Relaxed structures: Sc2TiRh5B2

In Sc2TiRh5B2, one Sc atom in 8 was replaced by La, Hf or Ta. All runs used one cell of 40 atoms, in which the atoms and the lattice relaxed.

Sc2TiRh5B2 (P4/mbm), relaxed in r2SCAN:
{"group": "P4/mbm", "cell": {"a": 9.268, "c": 3.117}, "sites": [["B", "4g", 0.1221, 0.3779, 0], ["Rh", "2c", 0, 0.5, 0.5], ["Rh", "8j", 0.0714, 0.2175, 0.5], ["Sc", "4g", 0.1743, 0.6743, 0], ["Ti", "2a", 0, 0, 0]]}

Sc2TiRh5B2 (P4/mbm), relaxed in PBEsol:
{"group": "P4/mbm", "cell": {"a": 9.209, "c": 3.101}, "sites": [["B", "4g", 0.1223, 0.3777, 0], ["Rh", "2c", 0, 0.5, 0.5], ["Rh", "8j", 0.0713, 0.217, 0.5], ["Sc", "4g", 0.1743, 0.6743, 0], ["Ti", "2a", 0, 0, 0]]}

Sc2TiRh5B2 (P4/mbm), relaxed in HSE06:
{"group": "P4/mbm", "cell": {"a": 9.235, "c": 3.105}, "sites": [["B", "4g", 0.1214, 0.3786, 0], ["Rh", "2c", 0, 0.5, 0.5], ["Rh", "8j", 0.0713, 0.2176, 0.5], ["Sc", "4g", 0.1744, 0.6744, 0], ["Ti", "2a", 0, 0, 0]]}

La substituting for Sc in Sc2TiRh5B2 (P4/mbm), 1 in 8, relaxed in r2SCAN:
{"group": "Amm2", "cell": {"a": 6.263, "b": 13.166, "c": 13.244}, "sites": [["B", "2a", 0, 0, 0.1232], ["B", "2a", 0, 0, 0.8875], ["B", "2b", 0.5, 0, 0.1242], ["B", "2b", 0.5, 0, 0.8797], ["B", "4d", 0, 0.1249, 0.4927], ["B", "4e", 0.5, 0.1226, 0.4981], ["La", "2a", 0, 0, 0.6747], ["Rh", "4c", 0.2522, 0, 0.003], ["Rh", "4c", 0.2589, 0, 0.4956], ["Rh", "8f", 0.2494, 0.1054, 0.1778], ["Rh", "8f", 0.2513, 0.1773, 0.3927], ["Rh", "8f", 0.2543, 0.1796, 0.6022], ["Rh", "8f", 0.2555, 0.1068, 0.8285], ["Sc", "2a", 0, 0, 0.3257], ["Sc", "2b", 0.5, 0, 0.3237], ["Sc", "2b", 0.5, 0, 0.6748], ["Sc", "4d", 0, 0.1738, 0.001], ["Sc", "4e", 0.5, 0.1741, 0.0006], ["Ti", "4d", 0, 0.2471, 0.251], ["Ti", "4e", 0.5, 0.2493, 0.7488]]}

La substituting for Sc in Sc2TiRh5B2 (P4/mbm), 1 in 8, relaxed in PBEsol:
{"group": "Amm2", "cell": {"a": 6.229, "b": 13.079, "c": 13.156}, "sites": [["B", "2a", 0, 0, 0.1231], ["B", "2a", 0, 0, 0.8869], ["B", "2b", 0.5, 0, 0.1244], ["B", "2b", 0.5, 0, 0.8795], ["B", "4d", 0, 0.1248, 0.4933], ["B", "4e", 0.5, 0.1228, 0.4982], ["La", "2a", 0, 0, 0.6748], ["Rh", "4c", 0.2525, 0, 0.0029], ["Rh", "4c", 0.2581, 0, 0.4958], ["Rh", "8f", 0.2494, 0.1057, 0.1778], ["Rh", "8f", 0.2513, 0.1775, 0.3925], ["Rh", "8f", 0.2537, 0.1796, 0.6026], ["Rh", "8f", 0.255, 0.1071, 0.8281], ["Sc", "2a", 0, 0, 0.3256], ["Sc", "2b", 0.5, 0, 0.3239], ["Sc", "2b", 0.5, 0, 0.6746], ["Sc", "4d", 0, 0.1737, 0.0009], ["Sc", "4e", 0.5, 0.1742, 0.0005], ["Ti", "4d", 0, 0.2474, 0.251], ["Ti", "4e", 0.5, 0.2495, 0.7488]]}

La substituting for Sc in Sc2TiRh5B2 (P4/mbm), 1 in 8, relaxed in HSE06:
{"group": "Amm2", "cell": {"a": 6.234, "b": 13.131, "c": 13.197}, "sites": [["B", "2a", 0, 0, 0.1223], ["B", "2a", 0, 0, 0.8876], ["B", "2b", 0.5, 0, 0.1234], ["B", "2b", 0.5, 0, 0.8805], ["B", "4d", 0, 0.1238, 0.493], ["B", "4e", 0.5, 0.1222, 0.498], ["La", "2a", 0, 0, 0.6747], ["Rh", "4c", 0.252, 0, 0.0029], ["Rh", "4c", 0.2593, 0, 0.4958], ["Rh", "8f", 0.2493, 0.1054, 0.1776], ["Rh", "8f", 0.251, 0.1771, 0.3929], ["Rh", "8f", 0.2546, 0.1793, 0.6024], ["Rh", "8f", 0.2557, 0.1068, 0.8284], ["Sc", "2a", 0, 0, 0.3257], ["Sc", "2b", 0.5, 0, 0.3235], ["Sc", "2b", 0.5, 0, 0.675], ["Sc", "4d", 0, 0.1741, 0.0009], ["Sc", "4e", 0.5, 0.1741, 0.0006], ["Ti", "4d", 0, 0.2472, 0.251], ["Ti", "4e", 0.5, 0.2493, 0.7489]]}

Hf substituting for Sc in Sc2TiRh5B2 (P4/mbm), 1 in 8, relaxed in r2SCAN:
{"group": "Amm2", "cell": {"a": 6.264, "b": 13.088, "c": 13.09}, "sites": [["B", "2a", 0, 0, 0.1221], ["B", "2a", 0, 0, 0.8787], ["B", "2b", 0.5, 0, 0.1221], ["B", "2b", 0.5, 0, 0.8782], ["B", "4d", 0, 0.1223, 0.4994], ["B", "4e", 0.5, 0.1226, 0.5001], ["Hf", "2a", 0, 0, 0.6744], ["Rh", "4c", 0.2502, 0, 0.9995], ["Rh", "4c", 0.2512, 0, 0.5005], ["Rh", "8f", 0.2493, 0.1761, 0.6063], ["Rh", "8f", 0.2496, 0.1053, 0.8219], ["Rh", "8f", 0.2499, 0.1057, 0.1767], ["Rh", "8f", 0.2505, 0.177, 0.3948], ["Sc", "2a", 0, 0, 0.3256], ["Sc", "2b", 0.5, 0, 0.3247], ["Sc", "2b", 0.5, 0, 0.6746], ["Sc", "4d", 0, 0.1743, 0.0002], ["Sc", "4e", 0.5, 0.1741, 0.0003], ["Ti", "4d", 0, 0.2493, 0.2503], ["Ti", "4e", 0.5, 0.2495, 0.2501]]}

Hf substituting for Sc in Sc2TiRh5B2 (P4/mbm), 1 in 8, relaxed in PBEsol:
{"group": "Amm2", "cell": {"a": 6.234, "b": 13.004, "c": 13.009}, "sites": [["B", "2a", 0, 0, 0.1222], ["B", "2a", 0, 0, 0.8786], ["B", "2b", 0.5, 0, 0.1222], ["B", "2b", 0.5, 0, 0.8781], ["B", "4d", 0, 0.1224, 0.4994], ["B", "4e", 0.5, 0.1227, 0.5001], ["Hf", "2a", 0, 0, 0.6744], ["Rh", "4c", 0.2502, 0, 0.9996], ["Rh", "4c", 0.2514, 0, 0.5003], ["Rh", "8f", 0.2493, 0.1763, 0.6065], ["Rh", "8f", 0.2497, 0.1055, 0.8219], ["Rh", "8f", 0.2499, 0.1059, 0.1769], ["Rh", "8f", 0.2505, 0.1772, 0.3944], ["Sc", "2a", 0, 0, 0.3257], ["Sc", "2b", 0.5, 0, 0.3247], ["Sc", "2b", 0.5, 0, 0.6745], ["Sc", "4d", 0, 0.1743, 0.0001], ["Sc", "4e", 0.5, 0.1741, 0.0003], ["Ti", "4d", 0, 0.2492, 0.2503], ["Ti", "4e", 0.5, 0.2495, 0.2501]]}

Hf substituting for Sc in Sc2TiRh5B2 (P4/mbm), 1 in 8, relaxed in HSE06:
{"group": "Amm2", "cell": {"a": 6.238, "b": 13.048, "c": 13.049}, "sites": [["B", "2a", 0, 0, 0.1217], ["B", "2a", 0, 0, 0.8794], ["B", "2b", 0.5, 0, 0.1216], ["B", "2b", 0.5, 0, 0.8788], ["B", "4d", 0, 0.1219, 0.4993], ["B", "4e", 0.5, 0.1221, 0.5], ["Hf", "2a", 0, 0, 0.6746], ["Rh", "4c", 0.2502, 0, 0.9996], ["Rh", "4c", 0.2512, 0, 0.5005], ["Rh", "8f", 0.2493, 0.176, 0.6063], ["Rh", "8f", 0.2495, 0.1053, 0.8222], ["Rh", "8f", 0.2499, 0.1057, 0.1766], ["Rh", "8f", 0.2505, 0.1769, 0.3947], ["Sc", "2a", 0, 0, 0.3255], ["Sc", "2b", 0.5, 0, 0.3245], ["Sc", "2b", 0.5, 0, 0.6747], ["Sc", "4d", 0, 0.1745, 0.0002], ["Sc", "4e", 0.5, 0.1743, 0.0003], ["Ti", "4d", 0, 0.2493, 0.2503], ["Ti", "4e", 0.5, 0.2496, 0.2501]]}

Ta substituting for Sc in Sc2TiRh5B2 (P4/mbm), 1 in 8, relaxed in r2SCAN:
{"group": "Amm2", "cell": {"a": 6.268, "b": 13.071, "c": 13.052}, "sites": [["B", "2a", 0, 0, 0.1218], ["B", "2a", 0, 0, 0.8765], ["B", "2b", 0.5, 0, 0.1214], ["B", "2b", 0.5, 0, 0.8775], ["B", "4d", 0, 0.1224, 0.5006], ["B", "4e", 0.5, 0.1226, 0.501], ["Rh", "4c", 0.2481, 0, 0.5024], ["Rh", "4c", 0.2498, 0, 0.9985], ["Rh", "8f", 0.2472, 0.1751, 0.6075], ["Rh", "8f", 0.2473, 0.1047, 0.8198], ["Rh", "8f", 0.2501, 0.1057, 0.1764], ["Rh", "8f", 0.251, 0.1768, 0.3952], ["Sc", "2a", 0, 0, 0.3257], ["Sc", "2b", 0.5, 0, 0.3249], ["Sc", "2b", 0.5, 0, 0.6745], ["Sc", "4d", 0, 0.1744, 0], ["Sc", "4e", 0.5, 0.1742, 0.0004], ["Ta", "2a", 0, 0, 0.6753], ["Ti", "4d", 0, 0.2489, 0.2504], ["Ti", "4e", 0.5, 0.2495, 0.2503]]}

Ta substituting for Sc in Sc2TiRh5B2 (P4/mbm), 1 in 8, relaxed in PBEsol:
{"group": "Amm2", "cell": {"a": 6.227, "b": 12.994, "c": 12.982}, "sites": [["B", "2a", 0, 0, 0.1218], ["B", "2a", 0, 0, 0.8765], ["B", "2b", 0.5, 0, 0.1216], ["B", "2b", 0.5, 0, 0.8773], ["B", "4d", 0, 0.1225, 0.5003], ["B", "4e", 0.5, 0.1225, 0.5011], ["Rh", "4c", 0.2482, 0, 0.5017], ["Rh", "4c", 0.25, 0, 0.9988], ["Rh", "8f", 0.2472, 0.1754, 0.6074], ["Rh", "8f", 0.2476, 0.1052, 0.8203], ["Rh", "8f", 0.2501, 0.106, 0.1766], ["Rh", "8f", 0.2511, 0.1771, 0.3948], ["Sc", "2a", 0, 0, 0.3256], ["Sc", "2b", 0.5, 0, 0.3249], ["Sc", "2b", 0.5, 0, 0.6745], ["Sc", "4d", 0, 0.1744, 0], ["Sc", "4e", 0.5, 0.1742, 0.0004], ["Ta", "2a", 0, 0, 0.6754], ["Ti", "4d", 0, 0.2489, 0.2504], ["Ti", "4e", 0.5, 0.2496, 0.2503]]}

Ta substituting for Sc in Sc2TiRh5B2 (P4/mbm), 1 in 8, relaxed in HSE06:
{"group": "Amm2", "cell": {"a": 6.251, "b": 13.019, "c": 13.001}, "sites": [["B", "2a", 0, 0, 0.1213], ["B", "2a", 0, 0, 0.8769], ["B", "2b", 0.5, 0, 0.1208], ["B", "2b", 0.5, 0, 0.8778], ["B", "4d", 0, 0.1222, 0.5008], ["B", "4e", 0.5, 0.1223, 0.5011], ["Rh", "4c", 0.248, 0, 0.5027], ["Rh", "4c", 0.2497, 0, 0.9985], ["Rh", "8f", 0.2471, 0.1047, 0.8199], ["Rh", "8f", 0.2471, 0.1749, 0.6075], ["Rh", "8f", 0.2501, 0.1057, 0.1762], ["Rh", "8f", 0.2509, 0.1766, 0.3952], ["Sc", "2a", 0, 0, 0.3255], ["Sc", "2b", 0.5, 0, 0.3248], ["Sc", "2b", 0.5, 0, 0.6746], ["Sc", "4d", 0, 0.1745, 0], ["Sc", "4e", 0.5, 0.1743, 0.0003], ["Ta", "2a", 0, 0, 0.6754], ["Ti", "4d", 0, 0.2489, 0.2502], ["Ti", "4e", 0.5, 0.2497, 0.2503]]}
